Relaxed crystal structures

SrCrVO5 (C2/c), relaxed in r2SCAN+U:
{"group": "C2/c", "cell": {"a": 6.863, "b": 9.082, "c": 7.202, "beta": 113.56}, "sites": [["Sr", "4e", 0.5, 0.1767, 0.25], ["Cr", "4a", 0, 0, 0], ["V", "4e", 0.5, 0.186, 0.75], ["O", "4e", 0, 0.0634, 0.75], ["O", "8f", 0.6901, 0.0717, 0.9108], ["O", "8f", 0.9011, 0.2064, 0.39]]}

V3(BO3)2 (Pnnm), relaxed in r2SCAN:
{"group": "Pnnm", "cell": {"a": 4.554, "b": 5.655, "c": 8.381}, "sites": [["V", "2a", 0, 0, 0], ["V", "4f", 0.5, 0, 0.3224], ["B", "4g", 0.5415, 0.2516, 0], ["O", "4g", 0.2521, 0.3179, 0], ["O", "8h", 0.6969, 0.2057, 0.1391]]}

FeVO4 (Pnma), relaxed in r2SCAN+U:
{"group": "Pnma", "cell": {"a": 9.339, "b": 6.225, "c": 4.956}, "sites": [["Fe", "4a", 0, 0, 0], ["V", "4c", 0.1839, 0.25, 0.4844], ["O", "4c", 0.1126, 0.25, 0.8155], ["O", "4c", 0.3723, 0.25, 0.4156], ["O", "8d", 0.1194, 0.0361, 0.3245]]}

Ni3V2O8 (P21/c), relaxed in r2SCAN:
{"group": "P2_1/c", "cell": {"a": 5.866, "b": 4.795, "c": 10.266, "beta": 88.77}, "sites": [["Ni", "2a", 0, 0, 0], ["Ni", "4e", 0.2539, 0.9924, 0.2662], ["V", "4e", 0.2488, 0.4206, 0.0923], ["O", "4e", 0.2322, 0.7754, 0.097], ["O", "4e", 0.2412, 0.2023, 0.4356], ["O", "4e", 0.0102, 0.2498, 0.1657], ["O", "4e", 0.4734, 0.2869, 0.1742]]}

CrVO4 (Pnma), relaxed in r2SCAN+U:
{"group": "Pnma", "cell": {"a": 9.301, "b": 6.044, "c": 4.923}, "sites": [["Cr", "4a", 0, 0, 0], ["V", "4c", 0.1839, 0.25, 0.4859], ["O", "4c", 0.1097, 0.25, 0.8219], ["O", "4c", 0.3726, 0.25, 0.4075], ["O", "8d", 0.1194, 0.0313, 0.3235]]}
